Relaxed crystal structures

U2Fe3Ge (P63/mmc), relaxed in r2SCAN:
{"group": "P6_3/mmc", "cell": {"a": 5.193, "c": 8.04}, "sites": [["U", "4f", "1/3", "2/3", 0.0836], ["Fe", "6h", 0.8282, 0.6564, 0.25], ["Ge", "2a", 0, 0, 0]]}
